Relaxed structures from a DFT study of the reaction O-SiH3* + NH3 → O-SiH2(NH2)* + H2 (co-reactant's ligand exchange; following O-H* + SiH3(NiPr2) → O-SiH3* + HNiPr2; the grafted Si is bonded to one O of the surface) on α-cristobalite SiO2(101) with 4.9 single silanols per nm²

They can include metastable forms and reference structures, such as a clean host or a free molecule. Learned potentials proposed many of the starting structures, and made any amorphous part.

A slab (H21NO64Si33), relaxed in r2SCAN+rVV10 with the first 40 atoms held:
119
Lattice="12.8567 0 0 -2.0524 12.6918 0 0 0 27.5" pbc="T T F"
H 7.08 2.814 6
H 3.353 5.987 6
H -0.375 9.16 6
H 8.755 12.333 6
H 1.73 0.184 6.474
H 10.859 3.357 6.474
H 7.132 6.53 6.474
H 3.405 9.703 6.474
O 5.86 1.102 7.332
O 2.133 4.275 7.332
O 11.262 7.448 7.332
O 7.535 10.621 7.332
Si 6.589 2.542 7.355
Si 2.862 5.715 7.355
Si -0.866 8.888 7.355
Si 8.264 12.061 7.355
Si 2.254 0.295 7.843
O 9.267 0.518 7.773
Si 11.383 3.467 7.843
O 5.539 3.691 7.773
Si 7.656 6.64 7.843
O 1.812 6.864 7.773
Si 3.929 9.813 7.843
O 10.941 10.037 7.773
O 0 2.816 7.898
O 9.129 5.989 7.898
O 5.402 9.162 7.898
O 1.675 12.335 7.898
Si 5.232 0.017 8.345
O 2.383 1.84 8.29
Si 1.505 3.19 8.345
O 11.512 5.013 8.29
Si 10.634 6.363 8.345
O 7.785 8.186 8.29
Si 6.907 9.536 8.345
O 4.058 11.358 8.29
O 7.806 2.577 8.414
O 4.078 5.75 8.414
O 0.351 8.923 8.414
O 9.481 12.096 8.414
Si 10.776 11.238 8.848
Si 9.108 1.72 8.851
O 10.407 2.678 8.863
Si 5.379 4.893 8.854
O 6.681 5.849 8.862
Si 1.65 8.064 8.854
O 2.952 9.02 8.864
O -0.773 12.187 8.866
O 5.235 0.629 9.84
O 1.532 3.832 9.821
O 10.666 7.008 9.821
O 6.93 10.181 9.822
O 10.53 10.659 10.335
O 8.94 1.151 10.354
O 5.202 4.329 10.359
O 1.456 7.494 10.354
O 0.107 2.14 11.232
O 9.197 5.344 11.219
O 5.464 8.523 11.229
Si 4.596 0.424 11.309
Si 0.87 3.57 11.263
Si 9.991 6.756 11.257
Si 6.261 9.933 11.263
O 1.746 11.703 11.334
O 3.604 1.651 11.638
O -0.168 4.765 11.593
O 8.972 7.96 11.591
O 5.252 11.144 11.61
Si 9.422 1.373 11.886
Si 5.67 4.548 11.895
Si 1.923 7.691 11.892
Si 11.039 10.841 11.858
O -0.352 10.188 12.017
O 10.891 0.764 12.15
O 3.401 7.094 12.13
O 7.142 3.936 12.158
O 9.529 2.941 12.257
O 5.789 6.117 12.266
O 2.025 9.253 12.294
O -1.662 12.399 12.255
O 5.786 0.435 12.408
Si 12.449 1.106 12.378
O 2.02 3.604 12.393
Si 8.692 4.314 12.369
O 11.145 6.759 12.39
Si 4.943 7.488 12.369
O 7.421 9.939 12.389
Si 1.164 10.615 12.378
Si -0.392 5.888 12.739
Si 8.736 9.071 12.747
O 8.362 0.605 12.833
Si 3.35 2.768 12.799
O 0.879 6.884 12.831
O 10.009 10.067 12.839
Si 5.063 12.27 12.758
O 4.626 3.775 12.853
O -0.152 1.784 13.838
O 8.931 5.009 13.829
O 5.14 8.193 13.828
O 1.27 11.241 13.86
H 0.754 1.734 14.177
O 3.041 2.098 14.227
H 9.842 4.975 14.153
O -0.745 5.163 14.156
H 6.046 8.207 14.166
O 8.393 8.333 14.157
H 4.776 10.626 14.246
O 4.884 11.583 14.219
H -0.361 4.293 14.313
H 8.711 7.43 14.271
H 3.86 1.787 14.747
H 6.003 1.995 14.91
H 5.62 0.448 15.243
H -0.802 12.007 15.159
Si 0.486 11.288 15.3
N 5.333 1.411 15.401
H 0.229 9.907 15.776
H 1.353 11.994 16.268
H 5.442 1.602 16.389

A slab (H21NO64Si33), relaxed in r2SCAN+rVV10 with the first 40 atoms held:
119
Lattice="12.8567 0 0 -2.0524 12.6918 0 0 0 27.5" pbc="T T F"
H 7.08 2.814 6
H 3.353 5.987 6
H -0.375 9.16 6
H 8.755 12.333 6
H 1.73 0.184 6.474
H 10.859 3.357 6.474
H 7.132 6.53 6.474
H 3.405 9.703 6.474
O 5.86 1.102 7.332
O 2.133 4.275 7.332
O 11.262 7.448 7.332
O 7.535 10.621 7.332
Si 6.589 2.542 7.355
Si 2.862 5.715 7.355
Si -0.866 8.888 7.355
Si 8.264 12.061 7.355
Si 2.254 0.295 7.843
O 9.267 0.518 7.773
Si 11.383 3.467 7.843
O 5.539 3.691 7.773
Si 7.656 6.64 7.843
O 1.812 6.864 7.773
Si 3.929 9.813 7.843
O 10.941 10.037 7.773
O 0 2.816 7.898
O 9.129 5.989 7.898
O 5.402 9.162 7.898
O 1.675 12.335 7.898
Si 5.232 0.017 8.345
O 2.383 1.84 8.29
Si 1.505 3.19 8.345
O 11.512 5.013 8.29
Si 10.634 6.363 8.345
O 7.785 8.186 8.29
Si 6.907 9.536 8.345
O 4.058 11.358 8.29
O 7.806 2.577 8.414
O 4.078 5.75 8.414
O 0.351 8.923 8.414
O 9.481 12.096 8.414
Si 10.775 11.236 8.847
Si 9.107 1.719 8.851
O 10.408 2.675 8.864
Si 5.381 4.894 8.851
O 6.68 5.851 8.863
Si 1.651 8.066 8.853
O 2.952 9.023 8.863
O -0.775 12.188 8.866
O 5.242 0.636 9.84
O 1.504 3.815 9.835
O 10.666 7.019 9.813
O 6.938 10.185 9.819
O 8.916 1.142 10.347
O 10.534 10.638 10.326
O 5.216 4.324 10.356
O 1.48 7.496 10.356
O 9.232 5.335 11.218
O 5.457 8.542 11.224
Si 4.601 0.415 11.303
O 0.099 2.171 11.324
Si 0.855 3.601 11.297
Si 9.998 6.762 11.252
Si 6.265 9.948 11.258
O 1.72 11.716 11.302
O -0.148 4.817 11.637
O 8.956 7.953 11.578
O 5.259 11.161 11.592
O 3.617 1.65 11.654
Si 11.047 10.827 11.846
Si 9.412 1.35 11.876
Si 5.713 4.563 11.88
Si 1.947 7.712 11.891
O -0.341 10.177 12.002
O 10.873 0.709 12.1
O 7.177 3.95 12.15
O 9.548 2.917 12.241
O 5.818 6.133 12.238
O 3.42 7.104 12.159
O -1.658 12.389 12.216
O 2.06 9.279 12.275
O 5.761 0.411 12.431
Si 12.416 1.072 12.396
O 2.05 3.638 12.396
Si 8.736 4.302 12.371
O 11.153 6.8 12.376
Si 4.968 7.499 12.367
O 7.42 9.941 12.389
Si 1.167 10.62 12.357
Si 8.736 9.066 12.735
O 8.348 0.6 12.833
Si 3.384 2.809 12.756
O 4.655 3.803 12.843
Si -0.389 5.947 12.788
O 0.905 6.932 12.847
O 10.015 10.054 12.826
Si 5.054 12.26 12.769
O 8.991 4.988 13.827
O 5.2 8.18 13.833
O 1.249 11.259 13.831
O 12.576 1.635 13.906
O 8.384 8.328 14.145
H 0.618 1.758 14.232
O 3.051 2.184 14.231
H 9.896 4.922 14.171
O -0.714 5.304 14.224
H 6.115 8.168 14.151
H 4.972 10.574 14.236
O 4.84 11.527 14.198
H 8.754 7.448 14.283
H 3.697 1.59 14.631
H 0.087 5.006 14.759
H 2.203 5.431 14.954
H 2.047 3.855 15.326
Si 1.72 11.436 15.378
H 4.457 0.058 15.52
N 1.619 4.768 15.454
H 2.634 10.352 15.795
H 0.516 11.447 16.24
H 1.684 5.001 16.437

A slab (H21NO64Si33), relaxed in r2SCAN+rVV10 with the first 40 atoms held:
119
Lattice="12.8567 0 0 -2.0524 12.6918 0 0 0 27.5" pbc="T T F"
H 7.08 2.814 6
H 3.353 5.987 6
H -0.375 9.16 6
H 8.755 12.333 6
H 1.73 0.184 6.474
H 10.859 3.357 6.474
H 7.132 6.53 6.474
H 3.405 9.703 6.474
O 5.86 1.102 7.332
O 2.133 4.275 7.332
O 11.262 7.448 7.332
O 7.535 10.621 7.332
Si 6.589 2.542 7.355
Si 2.862 5.715 7.355
Si -0.866 8.888 7.355
Si 8.264 12.061 7.355
Si 2.254 0.295 7.843
O 9.267 0.518 7.773
Si 11.383 3.467 7.843
O 5.539 3.691 7.773
Si 7.656 6.64 7.843
O 1.812 6.864 7.773
Si 3.929 9.813 7.843
O 10.941 10.037 7.773
O 0 2.816 7.898
O 9.129 5.989 7.898
O 5.402 9.162 7.898
O 1.675 12.335 7.898
Si 5.232 0.017 8.345
O 2.383 1.84 8.29
Si 1.505 3.19 8.345
O 11.512 5.013 8.29
Si 10.634 6.363 8.345
O 7.785 8.186 8.29
Si 6.907 9.536 8.345
O 4.058 11.358 8.29
O 7.806 2.577 8.414
O 4.078 5.75 8.414
O 0.351 8.923 8.414
O 9.481 12.096 8.414
Si 9.107 1.721 8.853
O 10.409 2.676 8.863
Si 5.376 4.892 8.851
O 6.681 5.845 8.864
Si 1.651 8.065 8.854
O 2.954 9.02 8.864
Si 10.776 11.238 8.851
O -0.773 12.188 8.866
O 5.216 0.635 9.844
O 1.544 3.852 9.805
O 10.682 6.984 9.835
O 6.944 10.172 9.823
O 5.17 4.322 10.349
O 10.536 10.672 10.345
O 8.929 1.165 10.36
O 1.463 7.496 10.357
O 0.171 2.098 11.197
Si 0.897 3.548 11.239
O 9.218 5.301 11.219
O 5.496 8.49 11.225
Si 4.615 0.376 11.325
Si 10.019 6.708 11.274
Si 6.284 9.907 11.265
O 1.783 11.645 11.302
O -0.182 4.707 11.573
O 9.006 7.912 11.622
O 5.27 11.108 11.611
O 3.593 1.56 11.738
Si 9.423 1.353 11.892
Si 5.666 4.519 11.877
Si 1.938 7.67 11.896
Si 11.058 10.829 11.868
O -0.331 10.182 12.001
O 10.91 0.766 12.104
O 7.138 3.891 12.078
O 3.421 7.073 12.125
Si 12.464 1.098 12.349
O 9.525 2.914 12.313
O 2.067 3.629 12.339
O 5.804 6.083 12.268
O 2.026 9.218 12.339
O -1.658 12.383 12.295
O 5.813 0.387 12.408
Si 8.671 4.28 12.358
O 11.166 6.675 12.422
Si 4.966 7.459 12.363
O 7.449 9.904 12.384
Si 1.183 10.598 12.384
Si -0.353 5.819 12.737
O 8.395 0.548 12.836
Si 3.356 2.75 12.81
O 4.632 3.755 12.85
O 0.906 6.828 12.823
Si 8.763 9.041 12.758
O 10.034 10.038 12.842
Si 5.083 12.224 12.777
O -0.16 1.84 13.79
O 8.83 5.009 13.815
O 5.163 8.153 13.828
O 1.267 11.271 13.832
H 0.746 1.775 14.132
H -0.5 4.076 14.11
O -0.544 5.042 14.164
H 6.072 8.175 14.16
O 8.413 8.314 14.174
H 4.884 10.54 14.232
O 4.904 11.503 14.215
O 2.994 2.155 14.267
H 9.676 4.879 14.257
H 8.699 7.399 14.27
H 2.776 2.907 14.898
H 1.504 4.831 15.265
H 3.105 5.082 15.403
Si 1.7 11.384 15.407
N 2.362 4.432 15.636
H 2.489 12.607 15.633
H 2.485 10.182 15.784
H 0.46 11.423 16.22
H 2.278 4.435 16.646

A slab (H21NO64Si33), relaxed in r2SCAN+rVV10 with the first 40 atoms held:
119
Lattice="12.8567 0 0 -2.0524 12.6918 0 0 0 27.5" pbc="T T F"
H 7.08 2.814 6
H 3.353 5.987 6
H -0.375 9.16 6
H 8.755 12.333 6
H 1.73 0.184 6.474
H 10.859 3.357 6.474
H 7.132 6.53 6.474
H 3.405 9.703 6.474
O 5.86 1.102 7.332
O 2.133 4.275 7.332
O 11.262 7.448 7.332
O 7.535 10.621 7.332
Si 6.589 2.542 7.355
Si 2.862 5.715 7.355
Si -0.866 8.888 7.355
Si 8.264 12.061 7.355
Si 2.254 0.294 7.843
O 9.266 0.518 7.774
Si 11.383 3.467 7.843
O 5.539 3.691 7.774
Si 7.656 6.64 7.843
O 1.812 6.864 7.774
Si 3.929 9.813 7.843
O 10.942 10.037 7.774
O 0 2.816 7.898
O 9.129 5.989 7.898
O 5.402 9.162 7.898
O 1.675 12.335 7.898
Si 5.232 0.017 8.345
O 2.383 1.84 8.29
Si 1.505 3.19 8.345
O 11.512 5.013 8.29
Si 10.634 6.363 8.345
O 7.785 8.186 8.29
Si 6.907 9.536 8.345
O 4.058 11.358 8.29
O 7.806 2.577 8.414
O 4.078 5.75 8.414
O 0.351 8.923 8.414
O 9.48 12.096 8.414
Si 10.775 11.238 8.847
Si 9.108 1.72 8.852
O 10.407 2.678 8.863
Si 5.379 4.893 8.855
O 6.68 5.849 8.863
Si 1.65 8.065 8.853
O 2.953 9.021 8.864
O -0.774 12.187 8.867
O 5.238 0.632 9.839
O 1.53 3.833 9.822
O 10.665 7.009 9.821
O 6.93 10.183 9.821
O 10.529 10.655 10.332
O 8.942 1.144 10.352
O 5.203 4.329 10.359
O 1.457 7.496 10.353
O 0.112 2.143 11.242
O 9.207 5.343 11.226
O 5.479 8.518 11.232
Si 4.602 0.425 11.309
Si 0.876 3.572 11.268
Si 9.995 6.757 11.26
Si 6.268 9.933 11.265
O 1.754 11.704 11.332
O 3.607 1.649 11.641
O -0.16 4.769 11.602
O 8.975 7.959 11.599
O 5.253 11.137 11.615
Si 9.43 1.365 11.882
Si 5.678 4.543 11.895
Si 1.933 7.693 11.889
Si 11.048 10.837 11.851
O -0.343 10.182 12.003
O 10.899 0.753 12.143
O 7.15 3.931 12.15
O 3.411 7.092 12.12
O 9.539 2.933 12.249
O -1.649 12.395 12.245
O 5.797 6.112 12.269
O 2.038 9.255 12.29
O 5.793 0.436 12.407
Si 12.456 1.099 12.379
O 2.031 3.609 12.393
Si 8.701 4.305 12.37
O 11.153 6.766 12.39
Si 4.952 7.483 12.369
O 7.432 9.946 12.387
Si 1.17 10.613 12.372
Si -0.384 5.898 12.743
Si 8.744 9.077 12.75
O 8.372 0.598 12.832
Si 3.357 2.768 12.801
O 0.89 6.89 12.832
O 10.021 10.067 12.838
Si 5.068 12.27 12.759
O 4.635 3.771 12.855
O -0.148 1.758 13.846
O 8.937 4.986 13.834
O 5.14 8.186 13.829
O 1.268 11.238 13.856
H 0.759 1.711 14.181
O 3.038 2.101 14.228
H 9.849 4.952 14.158
O -0.743 5.189 14.166
H 6.044 8.201 14.173
O 8.394 8.353 14.166
O 4.885 11.587 14.222
H 8.746 7.467 14.309
H 4.77 10.631 14.25
H -0.31 4.353 14.367
H 3.839 1.757 14.753
H 5.968 1.958 15.127
H 5.58 0.381 15.231
H -0.715 12.131 15.212
Si 0.478 11.257 15.293
N 5.263 1.316 15.474
H 0.057 9.883 15.655
H 1.412 11.776 16.316
H 5.272 1.385 16.484

A slab (H18O64Si33), relaxed in r2SCAN+rVV10 with the first 40 atoms held:
115
Lattice="12.8567 0 0 -2.0524 12.6918 0 0 0 27.5" pbc="T T F"
H 7.08 2.814 6
H 3.353 5.987 6
H -0.375 9.16 6
H 8.755 12.333 6
H 1.73 0.184 6.474
H 10.859 3.357 6.474
H 7.132 6.53 6.474
H 3.405 9.703 6.474
O 5.86 1.102 7.332
O 2.133 4.275 7.332
O 11.262 7.448 7.332
O 7.535 10.621 7.332
Si 6.589 2.542 7.355
Si 2.862 5.715 7.355
Si -0.866 8.888 7.355
Si 8.264 12.061 7.355
Si 2.254 0.294 7.843
O 9.266 0.518 7.774
Si 11.383 3.467 7.843
O 5.539 3.691 7.774
Si 7.656 6.64 7.843
O 1.812 6.864 7.774
Si 3.929 9.813 7.843
O 10.942 10.037 7.774
O 0 2.816 7.898
O 9.129 5.989 7.898
O 5.402 9.162 7.898
O 1.675 12.335 7.898
Si 5.232 0.017 8.345
O 2.383 1.84 8.29
Si 1.505 3.19 8.345
O 11.512 5.013 8.29
Si 10.634 6.363 8.345
O 7.785 8.186 8.29
Si 6.907 9.536 8.345
O 4.058 11.358 8.29
O 7.806 2.577 8.414
O 4.078 5.75 8.414
O 0.351 8.923 8.414
O 9.48 12.096 8.414
Si 10.775 11.238 8.849
Si 9.107 1.719 8.852
O 10.408 2.675 8.863
Si 5.379 4.894 8.852
O 6.681 5.849 8.863
Si 1.65 8.065 8.854
O 2.952 9.02 8.865
O -0.774 12.188 8.867
O 5.246 0.626 9.843
O 1.534 3.819 9.83
O 10.671 7.012 9.819
O 6.93 10.182 9.821
O 10.531 10.663 10.338
O 8.921 1.151 10.351
O 5.199 4.328 10.354
O 1.455 7.49 10.352
O 0.114 2.119 11.243
O 9.233 5.323 11.212
O 5.475 8.517 11.228
Si 4.615 0.391 11.31
Si 0.876 3.548 11.273
Si 10.005 6.746 11.257
Si 6.267 9.931 11.266
O 1.751 11.679 11.303
O -0.155 4.743 11.617
O 8.975 7.937 11.601
O 5.256 11.137 11.617
O 3.616 1.616 11.655
Si 9.413 1.356 11.881
Si 5.695 4.547 11.881
Si 1.935 7.679 11.887
Si 11.044 10.828 11.862
O -0.345 10.177 12.007
O 10.882 0.728 12.103
O 7.164 3.93 12.121
O 3.415 7.078 12.108
O 9.546 2.921 12.261
O 5.807 6.112 12.262
O 2.034 9.239 12.294
O -1.66 12.383 12.277
O 5.778 0.394 12.431
Si 12.429 1.081 12.372
O 2.034 3.571 12.402
Si 8.713 4.298 12.362
O 11.167 6.757 12.383
Si 4.954 7.48 12.364
O 7.434 9.93 12.383
Si 1.171 10.601 12.362
Si -0.379 5.882 12.749
O 8.36 0.596 12.834
Si 3.385 2.766 12.772
O 4.648 3.77 12.838
O 0.9 6.868 12.832
Si 8.741 9.055 12.751
O 10.019 10.045 12.839
Si 5.07 12.248 12.788
O -0.223 1.763 13.839
O 8.933 5.003 13.817
O 5.131 8.177 13.826
O 1.292 11.248 13.83
H 0.647 1.651 14.241
O 3.065 2.121 14.233
H 9.833 4.955 14.169
O -0.739 5.178 14.173
H 6.03 8.197 14.18
O 8.393 8.326 14.164
O 4.937 11.547 14.237
H -0.351 4.314 14.35
H 8.704 7.421 14.282
H 4.775 10.598 14.261
H 3.783 1.705 14.718
Si 0.708 11.473 15.337
H -0.688 11.971 15.27
H 1.56 12.483 16.008
H 0.753 10.207 16.101

A slab (H19NO64Si33), relaxed in r2SCAN+rVV10 with the first 40 atoms held:
117
Lattice="12.8567 0 0 -2.0524 12.6918 0 0 0 27.5" pbc="T T F"
H 7.08 2.814 6
H 3.353 5.987 6
H -0.375 9.16 6
H 8.755 12.333 6
H 1.73 0.184 6.474
H 10.859 3.357 6.474
H 7.132 6.53 6.474
H 3.405 9.703 6.474
O 5.86 1.102 7.332
O 2.133 4.275 7.332
O 11.262 7.448 7.332
O 7.535 10.621 7.332
Si 6.589 2.542 7.355
Si 2.862 5.715 7.355
Si -0.866 8.888 7.355
Si 8.264 12.061 7.355
Si 2.254 0.295 7.843
O 9.267 0.518 7.773
Si 11.383 3.467 7.843
O 5.539 3.691 7.773
Si 7.656 6.64 7.843
O 1.812 6.864 7.773
Si 3.929 9.813 7.843
O 10.941 10.037 7.773
O 0 2.816 7.898
O 9.129 5.989 7.898
O 5.402 9.162 7.898
O 1.675 12.335 7.898
Si 5.232 0.017 8.345
O 2.383 1.84 8.29
Si 1.505 3.19 8.345
O 11.512 5.013 8.29
Si 10.634 6.363 8.345
O 7.785 8.186 8.29
Si 6.907 9.536 8.345
O 4.058 11.358 8.29
O 7.806 2.577 8.414
O 4.078 5.75 8.414
O 0.351 8.923 8.414
O 9.481 12.096 8.414
Si 10.775 11.237 8.848
Si 9.108 1.72 8.852
O 10.408 2.678 8.863
Si 5.378 4.892 8.855
O 6.68 5.848 8.863
Si 1.65 8.065 8.854
O 2.953 9.021 8.864
O -0.774 12.187 8.866
O 5.239 0.635 9.839
O 1.532 3.833 9.821
O 10.667 7.008 9.821
O 6.93 10.178 9.824
O 10.521 10.658 10.333
O 8.943 1.147 10.354
O 5.195 4.327 10.358
O 1.46 7.498 10.357
O 0.131 2.127 11.237
O 9.217 5.326 11.214
O 5.482 8.504 11.23
Si 4.601 0.406 11.304
Si 0.881 3.564 11.267
Si 9.997 6.744 11.257
Si 6.271 9.919 11.267
O 1.759 11.681 11.305
O -0.164 4.751 11.605
O 8.969 7.94 11.598
O 5.254 11.12 11.621
O 3.599 1.619 11.657
Si 9.43 1.359 11.885
Si 5.675 4.532 11.894
Si 1.932 7.686 11.896
Si 11.047 10.828 11.851
O -0.341 10.175 11.975
O 10.902 0.755 12.14
O 7.151 3.924 12.129
O 3.411 7.091 12.128
O 9.533 2.925 12.266
O 5.792 6.098 12.278
O 2.031 9.245 12.313
O -1.655 12.383 12.257
O 5.786 0.419 12.408
Si 12.46 1.093 12.378
O 2.042 3.611 12.386
Si 8.697 4.3 12.364
O 11.155 6.754 12.387
Si 4.955 7.474 12.373
O 7.434 9.931 12.39
Si 1.164 10.605 12.359
Si -0.386 5.883 12.744
Si 8.746 9.058 12.749
O 8.376 0.576 12.826
Si 3.357 2.755 12.796
O 0.89 6.874 12.831
O 10.024 10.047 12.834
Si 5.064 12.259 12.757
O 4.637 3.749 12.851
O -0.143 1.766 13.84
O 8.925 5.003 13.82
O 5.163 8.182 13.829
O 1.218 11.266 13.823
H 0.776 1.759 14.147
O 2.983 2.106 14.223
H 9.83 4.956 14.16
O -0.742 5.172 14.166
H 6.063 8.15 14.18
O 8.402 8.328 14.164
O 4.83 11.578 14.216
H -0.346 4.311 14.341
H 8.727 7.428 14.283
H 4.932 10.622 14.285
H 3.573 1.438 14.665
H 5.437 0.226 15.382
Si 1.636 11.369 15.391
N 4.454 0.215 15.633
H 2.503 10.214 15.718
H 0.416 11.379 16.229
H 4.344 0.614 16.557

A slab (H19NO64Si33), relaxed in r2SCAN+rVV10 with the first 40 atoms held:
117
Lattice="12.8567 0 0 -2.0524 12.6918 0 0 0 27.5" pbc="T T F"
H 7.08 2.814 6
H 3.353 5.987 6
H -0.375 9.16 6
H 8.755 12.333 6
H 1.73 0.184 6.474
H 10.859 3.357 6.474
H 7.132 6.53 6.474
H 3.405 9.703 6.474
O 5.86 1.102 7.332
O 2.133 4.275 7.332
O 11.262 7.448 7.332
O 7.535 10.621 7.332
Si 6.589 2.542 7.355
Si 2.862 5.715 7.355
Si -0.866 8.888 7.355
Si 8.264 12.061 7.355
Si 2.254 0.295 7.843
O 9.267 0.518 7.773
Si 11.383 3.467 7.843
O 5.539 3.691 7.773
Si 7.656 6.64 7.843
O 1.812 6.864 7.773
Si 3.929 9.813 7.843
O 10.941 10.037 7.773
O 0 2.816 7.898
O 9.129 5.989 7.898
O 5.402 9.162 7.898
O 1.675 12.335 7.898
Si 5.232 0.017 8.345
O 2.383 1.84 8.29
Si 1.505 3.19 8.345
O 11.512 5.013 8.29
Si 10.634 6.363 8.345
O 7.785 8.186 8.29
Si 6.907 9.536 8.345
O 4.058 11.358 8.29
O 7.806 2.577 8.414
O 4.078 5.75 8.414
O 0.351 8.923 8.414
O 9.481 12.096 8.414
Si 9.109 1.721 8.85
Si 1.649 8.065 8.85
Si 10.776 11.238 8.85
O 10.408 2.678 8.861
Si 5.379 4.892 8.85
O 6.679 5.85 8.863
O 2.952 9.02 8.867
O -0.772 12.187 8.866
O 5.253 0.618 9.845
O 1.542 3.834 9.822
O 10.678 7.017 9.816
O 6.896 10.17 9.831
O 8.944 1.151 10.348
O 5.197 4.303 10.344
O 1.444 7.482 10.344
O 10.535 10.668 10.341
O 0.156 2.11 11.226
O 9.206 5.348 11.195
Si 4.629 0.394 11.315
Si 0.889 3.553 11.263
Si 10.002 6.756 11.251
O 5.462 8.549 11.312
Si 6.265 9.96 11.302
O 1.769 11.677 11.33
O 3.614 1.611 11.639
O -0.164 4.729 11.607
O 8.987 7.958 11.593
O 5.28 11.178 11.677
Si 9.444 1.385 11.871
Si 5.697 4.525 11.868
Si 1.929 7.647 11.877
Si 11.059 10.831 11.862
O -0.327 10.177 11.987
O 10.911 0.756 12.111
O 7.169 3.912 12.108
O 3.406 7.036 12.089
O 9.581 2.957 12.226
O 5.813 6.097 12.218
Si 8.712 4.309 12.342
O 2.04 9.206 12.301
O -1.641 12.384 12.28
O 5.779 0.416 12.445
Si 12.462 1.09 12.368
O 2.051 3.6 12.388
O 11.161 6.744 12.38
Si 4.939 7.444 12.375
O 7.46 9.95 12.39
Si 1.187 10.581 12.36
Si -0.39 5.862 12.743
O 8.386 0.656 12.831
Si 3.382 2.76 12.757
O 4.652 3.756 12.834
O 0.893 6.846 12.827
Si 8.759 9.066 12.755
O 10.044 10.048 12.846
Si 5.094 12.311 12.839
O -0.166 1.791 13.825
O 8.923 5.014 13.799
O 5.053 8.027 13.892
O 1.312 11.173 13.866
H 0.736 1.745 14.171
O 3.029 2.092 14.202
H 9.821 4.962 14.156
O -0.743 5.148 14.164
H 8.689 7.402 14.249
H 5.939 8.254 14.204
O 8.421 8.324 14.162
H -0.406 4.255 14.301
O 5.029 11.715 14.321
H 3.612 1.4 14.526
H 4.311 11.114 14.632
H 3.547 9.122 14.945
H 0.602 9.254 15.342
Si 1.543 10.399 15.3
N 3.198 9.941 15.436
H 3.6 9.965 16.364
H 1.281 11.363 16.389

A slab (H19NO64Si33), relaxed in r2SCAN+rVV10 with the first 40 atoms held:
117
Lattice="12.8567 0 0 -2.0524 12.6918 0 0 0 27.5" pbc="T T F"
H 7.08 2.814 6
H 3.353 5.987 6
H -0.375 9.16 6
H 8.755 12.333 6
H 1.73 0.184 6.474
H 10.859 3.357 6.474
H 7.132 6.53 6.474
H 3.405 9.703 6.474
O 5.86 1.102 7.332
O 2.133 4.275 7.332
O 11.262 7.448 7.332
O 7.535 10.621 7.332
Si 6.589 2.542 7.355
Si 2.862 5.715 7.355
Si -0.866 8.888 7.355
Si 8.264 12.061 7.355
Si 2.254 0.295 7.843
O 9.267 0.518 7.773
Si 11.383 3.467 7.843
O 5.539 3.691 7.773
Si 7.656 6.64 7.843
O 1.812 6.864 7.773
Si 3.929 9.813 7.843
O 10.941 10.037 7.773
O 0 2.816 7.898
O 9.129 5.989 7.898
O 5.402 9.162 7.898
O 1.675 12.335 7.898
Si 5.232 0.017 8.345
O 2.383 1.84 8.29
Si 1.505 3.19 8.345
O 11.512 5.013 8.29
Si 10.634 6.363 8.345
O 7.785 8.186 8.29
Si 6.907 9.536 8.345
O 4.058 11.358 8.29
O 7.806 2.577 8.414
O 4.078 5.75 8.414
O 0.351 8.923 8.414
O 9.481 12.096 8.414
Si 9.108 1.722 8.848
Si 10.776 11.237 8.849
O 10.408 2.679 8.863
Si 5.379 4.892 8.85
O 6.679 5.849 8.863
Si 1.65 8.064 8.854
O 2.952 9.021 8.864
O -0.775 12.189 8.865
O 5.249 0.634 9.84
O 1.534 3.831 9.825
O 10.665 7.019 9.817
O 6.914 10.168 9.83
O 8.94 1.151 10.348
O 5.2 4.302 10.343
O 1.464 7.476 10.348
O 10.532 10.664 10.338
O 0.107 2.157 11.249
O 9.188 5.371 11.213
Si 4.587 0.41 11.294
Si 0.873 3.583 11.27
Si 9.986 6.779 11.253
O 5.44 8.568 11.301
Si 6.253 9.968 11.285
O 1.715 11.708 11.285
O 3.602 1.648 11.626
O -0.154 4.785 11.605
O 8.973 7.988 11.588
O 5.276 11.208 11.615
Si 9.433 1.395 11.87
Si 5.686 4.543 11.87
Si 1.932 7.696 11.884
Si 11.051 10.847 11.859
O -0.345 10.188 12.01
O 10.891 0.764 12.139
O 7.155 3.928 12.13
O 3.4 7.081 12.144
O 9.561 2.966 12.22
O 5.802 6.116 12.2
O 2.041 9.264 12.244
O -1.653 12.409 12.248
O 5.74 0.411 12.433
Si 12.447 1.107 12.378
O 2.031 3.613 12.401
Si 8.7 4.324 12.355
O 11.143 6.777 12.385
Si 4.944 7.472 12.392
O 7.427 9.975 12.401
Si 1.172 10.62 12.36
Si -0.392 5.916 12.742
Si 8.739 9.096 12.747
O 8.364 0.659 12.83
Si 3.369 2.78 12.762
O 4.636 3.781 12.837
O 0.877 6.914 12.835
O 10.015 10.085 12.843
Si 5.063 12.325 12.771
O -0.175 1.77 13.848
O 8.93 5.005 13.819
O 1.292 11.267 13.825
O 5.145 8.056 13.896
H 0.727 1.718 14.192
O 3.029 2.104 14.203
H 9.836 4.962 14.157
O -0.748 5.203 14.164
H 6.058 8.132 14.202
O 8.386 8.363 14.158
O 4.858 11.646 14.231
H -0.342 4.35 14.347
H 8.745 7.48 14.304
H 3.635 1.447 14.558
H 5.639 11.494 14.767
H 3.697 9.562 15.04
Si 1.783 10.953 15.373
N 2.827 9.634 15.548
H 2.453 8.721 15.75
H 2.41 12.225 15.803
H 0.578 10.662 16.18
